Relaxed surfaces of ZrGe2O6 (P-31m)

Miller indices refer to the conventional cell with roughly a = 4.9 Å, c = 4.6 Å. A slab's termination, or an adsorbate's site, needn't be the most stable one. Unless it was free, the lattice is the bulk crystal's, which may come from another functional.

A (10-11) slab (8 Ge, 24 O and 4 Zr atoms), relaxed in r2SCAN:
36
Lattice="4.8707 0 0 2.4353 6.2259 0 0 0 26.6252" pbc="T T F"
O 6.322 6.044 7.52
O 3.275 2.416 7.828
Ge 2.585 0.803 8.256
O 4.031 5.274 8.31
O 0.917 1.417 8.661
Zr 4.735 3.347 8.724
Ge 2.459 5.922 9.018
O 1.74 4.238 9.495
O 3.354 0.595 9.906
O 4.021 3.265 10.597
O 3.193 5.808 10.823
Ge 2.421 4.12 11.216
O 1.573 2.434 11.5
Zr 2.407 0.494 11.76
O 5.733 4.802 12.006
Ge 4.882 3.142 12.291
O 4.159 1.43 12.607
O 3.299 3.978 12.882
O 1.571 0.411 13.743
O 5.583 2.959 14.018
Ge 4.859 1.246 14.335
O 6.443 5.812 14.619
Zr 2.463 3.895 14.866
O 3.297 1.954 15.125
Ge 2.45 0.268 15.41
O 4.113 4.806 15.803
O 0.85 1.123 16.028
O 1.517 3.794 16.719
O 3.13 0.15 17.131
Ge 4.847 4.692 17.607
Zr 5.006 1.042 17.902
O 3.954 2.971 17.964
O 3.275 5.34 18.315
Ge 2.285 3.585 18.369
O 1.596 1.973 18.797
O 5.855 4.57 19.105

A (10-12) slab (12 Ge, 36 O and 6 Zr atoms), relaxed in r2SCAN:
54
Lattice="4.8707 0 0 0 9.5989 0 0 0 26.8834" pbc="T T F"
O 2.023 1.007 7.277
O 2.744 4.196 7.622
Ge 2.209 2.574 8.069
O 3.896 8.702 8.115
O 1.501 7.74 8.562
Zr 2.481 5.911 8.659
Ge 2.443 9.528 8.727
O 0.674 2.981 8.771
O 3.151 1.693 9.368
O 4.231 6.366 9.441
Ge 4.844 8.247 9.583
O 0.902 0.262 9.793
O 1.604 5.188 10.257
Zr 0.02 2.156 10.421
O 3.297 8.753 10.552
O 3.998 4.117 10.847
Ge 0.005 5.756 11.169
O 0.724 7.488 11.203
O 1.724 2.819 11.58
Ge 2.46 4.519 11.867
O 3.295 6.208 12.037
O 3.999 1.468 12.253
Zr 2.436 8.162 12.287
O 0.875 5.104 12.672
O 1.549 0.407 12.769
Ge 2.444 2.044 13.119
O 3.168 3.782 13.415
O 4.138 8.663 13.469
Ge 4.862 0.802 13.765
O 0.887 2.439 14.115
O 1.56 7.341 14.212
O 3.307 1.378 14.631
Zr 0 4.283 14.596
O 4.011 6.237 14.847
Ge 4.846 7.926 15.017
O 0.711 0.028 15.303
O 1.711 4.958 15.681
Ge 2.43 6.689 15.714
O 3.308 8.328 16.036
O 4.009 3.692 16.332
Zr 2.415 0.69 16.462
O 0.831 7.258 16.626
O 1.533 2.584 17.091
Ge 2.462 4.198 17.3
O 3.075 6.079 17.442
O 4.155 1.154 17.516
O 1.761 9.465 18.113
Ge 4.863 2.917 18.157
Zr 4.825 6.534 18.224
O 0.934 4.706 18.322
Ge 0.227 0.272 18.815
O 3.41 3.743 18.768
O 4.562 8.249 19.262
O 0.412 1.84 19.606

A (11-20) slab (10 Ge, 30 O and 5 Zr atoms), relaxed in r2SCAN:
45
Lattice="4.5792 0 0 0 8.4362 0 0 0 26.4598" pbc="T T F"
O 1.572 4.218 7.43
O 1.166 1.504 7.568
O 1.166 6.932 7.568
Zr 0.203 0 8.393
Ge 2.113 2.804 8.387
Ge 2.113 5.633 8.387
O 3.271 1.522 9.133
O 3.351 4.218 9.085
O 3.271 6.915 9.133
O 1.219 2.747 9.99
O 1.219 5.69 9.99
O 1.263 0 10.102
Ge 2.324 1.419 10.782
Zr 4.514 4.218 10.786
Ge 2.324 7.017 10.782
O 3.362 0 11.455
O 3.334 2.708 11.662
O 3.334 5.728 11.662
O 1.271 1.468 12.367
O 1.271 6.968 12.367
O 1.256 4.218 12.523
Zr 0 0 13.23
Ge 2.29 2.815 13.23
Ge 2.29 5.621 13.23
O 3.323 4.218 13.936
O 3.308 1.468 14.093
O 3.308 6.968 14.093
O 1.245 2.708 14.798
O 1.245 5.728 14.798
O 1.217 0 15.005
Ge 2.256 1.419 15.677
Zr 0.066 4.218 15.673
Ge 2.256 7.017 15.677
O 3.316 0 16.358
O 3.36 2.747 16.47
O 3.36 5.69 16.47
O 1.309 1.522 17.327
O 1.309 6.915 17.327
O 1.228 4.218 17.375
Zr 4.377 0 18.067
Ge 2.466 2.804 18.073
Ge 2.466 5.633 18.073
O 3.413 1.504 18.891
O 3.413 6.932 18.891
O 3.008 4.218 19.03

A (11-22) slab (14 Ge, 42 O and 7 Zr atoms), relaxed in r2SCAN:
63
Lattice="6.6852 0 0 0 8.4362 0 0 0 25.5372" pbc="T T F"
O 2.518 0 6.753
O 6.406 0 7.202
O 4.994 2.181 7.576
O 4.994 6.255 7.576
Zr 3.912 0 7.806
Ge 6.635 1.598 7.94
O 1.199 2.734 7.913
O 1.199 5.703 7.913
Ge 6.635 6.838 7.94
O 3.458 4.218 9.003
O 3.336 1.459 9.299
Zr 1.378 4.218 9.307
O 3.336 6.978 9.299
Ge 4.625 2.796 9.353
O 5.874 4.218 9.435
Ge 4.625 5.641 9.353
O 6.083 1.429 9.664
O 6.083 7.007 9.664
O 1.645 0 10.832
O 1.578 2.761 10.93
O 1.578 5.675 10.93
Ge 2.882 1.418 11.074
Ge 2.882 7.018 11.074
Zr 6.218 0 11.221
O 4.26 2.764 11.213
O 4.26 5.673 11.213
O 4.119 0 11.392
O 6.598 4.218 12.482
O 6.505 1.516 12.628
O 6.505 6.921 12.628
Ge 1.156 2.838 12.769
Zr 4.499 4.218 12.769
Ge 1.156 5.598 12.769
O 2.492 1.516 12.909
O 2.492 6.921 12.909
O 2.4 4.218 13.055
O 4.879 0 14.145
Zr 2.78 0 14.316
O 4.738 2.764 14.324
O 4.738 5.673 14.324
Ge 6.115 1.418 14.464
Ge 6.115 7.018 14.464
O 0.735 2.761 14.607
O 0.735 5.675 14.607
O 0.667 0 14.705
O 2.914 1.429 15.873
O 2.914 7.007 15.873
O 3.124 4.218 16.103
O 5.662 1.459 16.238
Ge 4.372 2.796 16.185
Zr 0.934 4.218 16.23
Ge 4.372 5.641 16.185
O 5.662 6.978 16.238
O 5.539 4.218 16.535
Ge 2.363 1.598 17.597
O 1.114 2.734 17.625
O 1.114 5.703 17.625
Ge 2.363 6.838 17.597
Zr 5.086 0 17.731
O 4.003 2.181 17.961
O 4.003 6.255 17.961
O 2.591 0 18.335
O 6.479 0 18.784
